Relaxed surfaces of WFe2 (P63/mmc)

Miller indices refer to the conventional cell with roughly a = 4.7 Å, c = 7.9 Å. A slab's termination, or an adsorbate's site, needn't be the most stable one. Unless it was free, the lattice is the bulk crystal's, which may come from another functional.

A (0001) slab (16 Fe and 8 W atoms, net moment 14.1 μB), relaxed in RPBE with the first 12 atoms held:
24
Lattice="4.698 0 0 -2.349 4.0686 0 0 0 29.0448" pbc="T T F"
Fe 1.192 0.688 6.223
Fe 3.506 0.688 6.223
Fe 2.349 2.692 6.223
W 0 2.712 7.538
Fe 0 0 8.144
W 2.349 1.356 8.64
Fe 0 1.388 10.051
Fe -1.147 3.375 10.051
Fe 1.147 3.375 10.051
W 2.349 1.356 11.469
Fe 0 0 12.016
W 0 2.712 12.563
Fe 1.201 0.694 13.97
Fe 3.497 0.694 13.97
Fe 2.349 2.681 13.97
W 0 2.712 15.416
Fe 0 0 15.899
W 2.349 1.356 16.444
Fe 0 1.355 17.887
Fe -1.175 3.391 17.887
Fe 1.175 3.391 17.887
W 2.349 1.356 19.294
Fe 0 0 20.001
W 0 2.712 20.061

A (0001) slab with H added as an adsorbate (48 Fe, 1 H and 24 W atoms, net moment 42.2 μB), relaxed in RPBE with the first 36 atoms held:
73
Lattice="0 8.1372 0 -7.047 4.0686 0 0 0 29.0448" pbc="T T F"
Fe -1.192 0.688 6.223
Fe -2.349 2.692 6.223
Fe -5.855 4.757 6.223
Fe -3.541 4.757 6.223
Fe -1.157 4.757 6.223
Fe -4.698 6.761 6.223
Fe 0 6.761 6.223
Fe -5.89 8.825 6.223
Fe -3.506 8.825 6.223
W -4.698 2.712 7.538
W 0 2.712 7.538
W -2.349 6.781 7.538
Fe 0 0 8.144
Fe -2.349 4.069 8.144
Fe -4.698 8.137 8.144
W -2.349 1.356 8.64
W -4.698 5.425 8.64
W 0 5.425 8.64
Fe 0 1.388 10.051
Fe -5.845 3.375 10.051
Fe -3.551 3.375 10.051
Fe -1.147 3.375 10.051
Fe -2.349 5.456 10.051
Fe -5.9 7.443 10.051
Fe -3.496 7.443 10.051
Fe -1.202 7.443 10.051
Fe -4.698 9.525 10.051
W -2.349 1.356 11.469
W -4.698 5.425 11.469
W 0 5.425 11.469
Fe 0 0 12.016
Fe -2.349 4.069 12.016
Fe -4.698 8.137 12.016
W -4.698 2.712 12.563
W 0 2.712 12.563
W -2.349 6.781 12.563
Fe -1.2 0.695 13.97
Fe -2.349 2.684 13.971
Fe -5.846 4.763 13.971
Fe -3.55 4.763 13.972
Fe -1.148 4.763 13.971
Fe -4.698 6.751 13.973
Fe 0 6.752 13.971
Fe -5.899 8.832 13.968
Fe -3.497 8.831 13.97
W -4.698 2.715 15.414
W -7.045 6.784 15.415
W -2.347 6.784 15.416
Fe -0.005 0.002 15.901
Fe -2.348 4.07 15.902
Fe -4.7 8.146 15.9
W -2.35 1.362 16.442
W 0 5.426 16.442
W -4.695 5.431 16.456
Fe -5.867 3.395 17.876
Fe -3.521 3.398 17.892
Fe -1.174 3.396 17.889
Fe -7.04 5.432 17.883
Fe -2.353 5.432 17.885
Fe -5.862 7.457 17.888
Fe -3.517 7.469 17.877
Fe -1.162 7.467 17.901
Fe -4.697 9.498 17.888
W -4.696 5.419 19.32
W 0 5.424 19.29
W -2.353 9.485 19.291
Fe -2.339 4.068 19.996
Fe -4.694 8.141 19.989
Fe -0.024 8.139 20.008
W -0.018 2.751 20.054
W -2.349 6.785 20.055
W -4.697 10.813 20.067
H -5.426 4.372 20.809

A (0001) slab with H added as an adsorbate (48 Fe, 1 H and 24 W atoms, net moment 42.9 μB), relaxed in RPBE with the first 36 atoms held:
73
Lattice="0 8.1372 0 -7.047 4.0686 0 0 0 29.0448" pbc="T T F"
W -4.698 2.712 6.449
W 0 2.712 6.449
W -2.349 6.781 6.449
Fe 0 0 6.517
Fe -2.349 4.069 6.517
Fe -4.698 8.137 6.517
W -2.349 1.356 7.212
W -4.698 5.425 7.212
W 0 5.425 7.212
Fe 0 1.357 8.629
Fe -5.871 3.39 8.629
Fe -3.525 3.39 8.629
Fe -1.173 3.39 8.629
Fe -2.349 5.426 8.629
Fe -5.874 7.458 8.629
Fe -3.522 7.458 8.629
Fe -1.176 7.458 8.629
Fe -4.698 9.495 8.629
W -2.349 1.356 10.051
W -4.698 5.425 10.051
W 0 5.425 10.051
Fe 0 0 10.598
Fe -2.349 4.069 10.598
Fe -4.698 8.137 10.598
W -4.698 2.712 11.145
W 0 2.712 11.145
W -2.349 6.781 11.145
Fe -1.202 0.694 12.563
Fe -2.349 2.681 12.563
Fe -5.845 4.762 12.563
Fe -3.551 4.762 12.563
Fe -1.147 4.762 12.563
Fe -4.698 6.75 12.563
Fe 0 6.75 12.563
Fe -5.9 8.831 12.563
Fe -3.496 8.831 12.563
W -4.697 2.712 14.003
W -0.001 2.712 14.003
W -2.349 6.783 14.003
Fe -7.044 4.067 14.516
Fe -2.349 4.072 14.516
Fe -4.701 8.136 14.516
W -2.349 1.356 15.035
W -4.698 5.425 15.035
W 0 5.425 15.035
Fe -5.847 3.376 16.478
Fe -3.548 3.379 16.472
Fe -1.15 3.379 16.472
Fe -7.044 5.452 16.472
Fe -2.349 5.454 16.478
Fe -5.898 7.445 16.478
Fe -3.501 7.443 16.472
Fe -1.197 7.443 16.472
Fe -4.701 9.52 16.472
W -2.349 1.356 17.862
W -4.698 5.425 17.87
W 0 5.425 17.87
Fe -0.011 0.006 18.39
Fe -2.349 4.056 18.39
Fe -4.687 8.143 18.39
W -4.675 2.699 18.979
W -0.023 2.699 18.979
W -2.349 6.808 18.979
Fe -5.838 4.742 20.281
Fe -3.536 4.779 20.281
Fe -1.162 4.779 20.281
Fe -4.719 6.754 20.281
Fe -5.907 8.811 20.281
Fe -7.026 10.822 20.281
Fe -1.179 0.68 20.354
Fe -2.349 2.708 20.354
Fe -3.519 8.818 20.354
H -2.349 1.356 21.519

A (0001) slab with H added as an adsorbate (48 Fe, 1 H and 24 W atoms, net moment 42.2 μB), relaxed in RPBE with the first 36 atoms held:
73
Lattice="0 8.1372 0 -7.047 4.0686 0 0 0 29.0448" pbc="T T F"
Fe -1.192 0.688 6.223
Fe -2.349 2.692 6.223
Fe -5.855 4.757 6.223
Fe -3.541 4.757 6.223
Fe -1.157 4.757 6.223
Fe -4.698 6.761 6.223
Fe 0 6.761 6.223
Fe -5.89 8.825 6.223
Fe -3.506 8.825 6.223
W -4.698 2.712 7.538
W 0 2.712 7.538
W -2.349 6.781 7.538
Fe 0 0 8.144
Fe -2.349 4.069 8.144
Fe -4.698 8.137 8.144
W -2.349 1.356 8.64
W -4.698 5.425 8.64
W 0 5.425 8.64
Fe 0 1.388 10.051
Fe -5.845 3.375 10.051
Fe -3.551 3.375 10.051
Fe -1.147 3.375 10.051
Fe -2.349 5.456 10.051
Fe -5.9 7.443 10.051
Fe -3.496 7.443 10.051
Fe -1.202 7.443 10.051
Fe -4.698 9.525 10.051
W -2.349 1.356 11.469
W -4.698 5.425 11.469
W 0 5.425 11.469
Fe 0 0 12.016
Fe -2.349 4.069 12.016
Fe -4.698 8.137 12.016
W -4.698 2.712 12.563
W 0 2.712 12.563
W -2.349 6.781 12.563
Fe -1.2 0.694 13.97
Fe -2.349 2.683 13.97
Fe -5.845 4.763 13.97
Fe -3.548 4.762 13.974
Fe -1.147 4.763 13.971
Fe -4.697 6.751 13.974
Fe -5.898 8.831 13.97
Fe -3.496 8.831 13.971
Fe -7.046 10.82 13.97
W -4.695 2.713 15.414
W -7.045 6.783 15.414
W -2.346 6.783 15.416
Fe -2.343 4.065 15.903
Fe -4.698 8.144 15.903
Fe -0.003 8.135 15.899
W -2.349 1.36 16.444
W -4.692 5.428 16.45
W -7.044 9.491 16.444
Fe -5.865 3.394 17.875
Fe -3.518 3.398 17.89
Fe -1.169 3.391 17.896
Fe -7.04 5.43 17.875
Fe -2.344 5.427 17.881
Fe -5.863 7.46 17.89
Fe -3.519 7.462 17.881
Fe -1.163 7.465 17.9
Fe -4.694 9.498 17.896
W -4.691 5.429 19.305
W -0.006 5.415 19.294
W -2.361 9.493 19.294
Fe -2.335 4.061 19.999
Fe -0.028 8.121 19.982
Fe -4.697 8.153 19.999
W -0.01 2.716 20.067
W -2.344 6.784 20.053
W -4.7 10.839 20.067
H -5.716 4.837 20.832

A (0001) slab (48 Fe and 24 W atoms, net moment 42.5 μB), relaxed in RPBE with the first 36 atoms held:
72
Lattice="0 8.1372 0 -7.047 4.0686 0 0 0 29.0448" pbc="T T F"
Fe -1.192 0.688 6.223
Fe -2.349 2.692 6.223
Fe -5.855 4.757 6.223
Fe -3.541 4.757 6.223
Fe -1.157 4.757 6.223
Fe -4.698 6.761 6.223
Fe 0 6.761 6.223
Fe -5.89 8.825 6.223
Fe -3.506 8.825 6.223
W -4.698 2.712 7.538
W 0 2.712 7.538
W -2.349 6.781 7.538
Fe 0 0 8.144
Fe -2.349 4.069 8.144
Fe -4.698 8.137 8.144
W -2.349 1.356 8.64
W -4.698 5.425 8.64
W 0 5.425 8.64
Fe 0 1.388 10.051
Fe -5.845 3.375 10.051
Fe -3.551 3.375 10.051
Fe -1.147 3.375 10.051
Fe -2.349 5.456 10.051
Fe -5.9 7.443 10.051
Fe -3.496 7.443 10.051
Fe -1.202 7.443 10.051
Fe -4.698 9.525 10.051
W -2.349 1.356 11.469
W -4.698 5.425 11.469
W 0 5.425 11.469
Fe 0 0 12.016
Fe -2.349 4.069 12.016
Fe -4.698 8.137 12.016
W -4.698 2.712 12.563
W 0 2.712 12.563
W -2.349 6.781 12.563
Fe -1.201 0.693 13.969
Fe -2.349 2.682 13.97
Fe -5.846 4.762 13.97
Fe -3.55 4.762 13.97
Fe -1.148 4.762 13.97
Fe -4.698 6.751 13.97
Fe 0 6.751 13.97
Fe -5.899 8.831 13.97
Fe -3.497 8.831 13.97
W -4.698 2.712 15.416
W 0 2.712 15.416
W -2.349 6.781 15.416
Fe -0.001 0 15.898
Fe -2.349 4.069 15.898
Fe -4.698 8.138 15.898
W -2.349 1.357 16.443
W -4.698 5.425 16.444
W 0 5.425 16.443
Fe 0 1.355 17.885
Fe -5.874 3.392 17.884
Fe -3.523 3.392 17.886
Fe -1.176 3.391 17.887
Fe -2.349 5.423 17.886
Fe -5.871 7.459 17.886
Fe -3.525 7.46 17.885
Fe -1.174 7.46 17.887
Fe -4.698 9.492 17.888
W -4.697 5.425 19.295
W -0.001 5.424 19.294
W -2.349 9.492 19.294
Fe -2.348 4.068 20.001
Fe -4.698 8.139 20.001
Fe 0 8.136 20.003
W 0 2.714 20.061
W -2.35 6.781 20.061
W -4.697 10.847 20.061
